Relaxed structures: Pm-3m Ba3SnO(110) on P6/mmm ZrB2(10-11)

2 cells of Ba3SnO(110) on 6 of ZrB2(10-11), with [1-1-1] along [1-210]; the film is strained by +1.0% and +0.8% in the plane and −0.4% along its normal. The learned potential PET-MAD placed the film on the substrate, for up to three pairs of terminations. DFT then relaxed up to 6 Å on each side of the interface, with the rest of the substrate held and the rest of the film rigid, and the same atoms of each slab alone.

The interface (72 B, 18 Ba, 6 O, 6 Sn and 36 Zr atoms), relaxed in r2SCAN+rVV10:
138
Lattice="-9.4937 0 0 -3.1646 -8.965 0 0 0 38.4" pbc="T T F"
B -9.492 -6.495 7.165
B -6.327 -6.495 7.165
B -3.163 -6.495 7.165
B -7.91 -2.013 7.165
B -4.745 -2.013 7.165
B -1.581 -2.013 7.165
Zr -11.076 -8.394 7.412
Zr -7.911 -8.394 7.412
Zr -4.746 -8.394 7.412
Zr -9.493 -3.911 7.412
Zr -6.329 -3.911 7.412
Zr -3.164 -3.911 7.412
B -11.074 -5.885 7.642
B -7.91 -5.885 7.642
B -4.745 -5.885 7.642
B -9.492 -1.402 7.642
B -6.327 -1.402 7.642
B -3.163 -1.402 7.642
B -11.075 -4.738 9.191
B -7.911 -4.738 9.191
B -4.746 -4.738 9.191
B -9.493 -0.256 9.191
B -6.329 -0.256 9.191
B -3.164 -0.256 9.191
Zr -9.494 -6.7 9.587
Zr -6.33 -6.7 9.587
Zr -3.165 -6.7 9.587
Zr -7.912 -2.218 9.587
Zr -4.747 -2.218 9.587
Zr -1.583 -2.218 9.587
B -11.076 -8.658 9.896
B -7.912 -8.658 9.896
B -4.747 -8.658 9.896
B -9.494 -4.175 9.896
B -6.329 -4.175 9.896
B -3.165 -4.175 9.896
B -11.076 -7.543 11.366
B -7.911 -7.543 11.366
B -4.746 -7.543 11.366
B -9.493 -3.06 11.366
B -6.329 -3.06 11.366
B -3.164 -3.06 11.366
Zr -11.076 -5.016 11.721
Zr -7.911 -5.016 11.721
Zr -4.747 -5.016 11.721
Zr -9.493 -0.533 11.721
Zr -6.329 -0.533 11.721
Zr -3.164 -0.533 11.721
B -9.494 -6.989 12.078
B -6.329 -6.989 12.078
B -3.165 -6.989 12.078
B -7.911 -2.506 12.078
B -4.747 -2.506 12.078
B -1.582 -2.506 12.078
B -9.494 -5.872 13.524
B -6.329 -5.872 13.524
B -3.165 -5.872 13.524
B -7.911 -1.389 13.524
B -4.747 -1.389 13.524
B -1.582 -1.389 13.524
Zr -11.078 -7.838 13.884
Zr -7.905 -7.838 13.885
Zr -4.746 -7.836 13.892
Zr -9.491 -3.355 13.889
Zr -6.329 -3.355 13.889
Zr -3.164 -3.354 13.89
B -11.078 -5.305 14.238
B -7.908 -5.308 14.24
B -4.747 -5.309 14.241
B -9.494 -0.825 14.24
B -6.328 -0.825 14.235
B -3.164 -0.826 14.243
B -9.492 -8.674 15.701
B -6.326 -8.672 15.727
B -3.167 -8.674 15.725
B -7.912 -4.192 15.725
B -4.747 -4.193 15.714
B -1.58 -4.192 15.721
Zr -9.488 -6.149 16.012
Zr -6.324 -6.148 16.049
Zr -3.166 -6.149 16.047
Zr -7.912 -1.663 16.033
Zr -4.745 -1.668 16.046
Zr -1.578 -1.663 16.031
B -11.082 -8.107 16.427
B -7.899 -8.105 16.427
B -4.747 -8.109 16.45
B -9.491 -3.62 16.438
B -6.338 -3.625 16.435
B -3.158 -3.624 16.43
B -11.071 -6.961 17.945
B -7.914 -6.952 17.939
B -9.493 -2.462 17.925
B -3.164 -2.475 17.922
B -4.743 -6.957 17.978
B -6.332 -2.483 17.957
Zr -9.493 -8.942 18.135
Zr -3.159 -8.937 18.223
Zr -7.923 -4.446 18.241
Zr -4.754 -4.434 18.168
Zr -1.572 -4.449 18.234
Zr -6.335 -8.915 18.256
B -9.491 -6.331 18.369
B -1.58 -1.852 18.444
B -6.326 -6.335 18.512
B -3.154 -6.346 18.49
B -7.904 -1.863 18.472
B -4.75 -1.896 18.495
Ba -9.501 -7.198 20.993
Ba -2.977 -2.525 20.969
Ba -4.286 -6.332 21.395
Ba -6.827 -2.108 21.52
O -4.945 -4.062 22.355
O -11.025 -8.845 22.456
Sn -9.819 -4.205 22.534
Sn -6.727 -8.646 22.674
Ba -9.734 -0.764 23.998
Ba -6.678 -5.219 24.174
Ba -9.91 -7.711 24.341
Ba -3.572 -3.179 24.292
Ba -6.578 -8.633 26.226
O -8.161 -6.391 26.226
Sn -3.414 -6.391 26.226
Ba -9.743 -4.15 26.226
Sn -6.578 -1.909 26.226
O -1.831 -1.909 26.226
Ba -9.938 -7.648 27.909
Ba -3.609 -3.165 27.909
Ba -6.741 -5.387 28.347
Ba -0.412 -0.904 28.347
Sn -6.679 -8.713 29.88
Sn -9.843 -4.231 29.88
O -11.02 -8.425 30.092
O -4.691 -3.943 30.092
Ba -3.528 -6.472 30.154
Ba -6.693 -1.989 30.154
Ba -9.348 -7.243 31.53
Ba -3.019 -2.76 31.53

The strained slab of Pm-3m Ba3SnO(110) alone (18 Ba, 6 O and 6 Sn atoms), relaxed in r2SCAN+rVV10:
30
Lattice="-9.4937 0 0 -3.1646 -8.965 0 0 0 24" pbc="T T F"
Ba -9.321 -7.265 6.654
Ba -3.007 -2.791 6.658
O -11.02 -8.424 8.1
Ba -3.53 -6.573 8.101
O -4.704 -3.943 8.11
Ba -6.709 -2.072 8.098
Sn -6.692 -8.77 8.396
Sn -9.861 -4.286 8.396
Ba -6.698 -5.418 10.032
Ba -0.377 -0.942 10.049
Ba -9.877 -7.675 10.234
Ba -3.557 -3.195 10.234
Ba -6.589 -8.7 12.034
O -8.171 -6.458 12.034
Sn -3.424 -6.458 12.034
Ba -9.753 -4.217 12.034
Sn -6.588 -1.976 12.034
O -1.842 -1.976 12.034
Ba -9.948 -7.715 13.717
Ba -3.619 -3.233 13.717
Ba -6.752 -5.454 14.155
Ba -0.422 -0.972 14.155
Sn -6.689 -8.781 15.688
Sn -9.854 -4.298 15.688
O -11.031 -8.492 15.9
O -4.702 -4.01 15.9
Ba -3.538 -6.539 15.962
Ba -6.703 -2.056 15.962
Ba -9.358 -7.31 17.339
Ba -3.029 -2.827 17.339
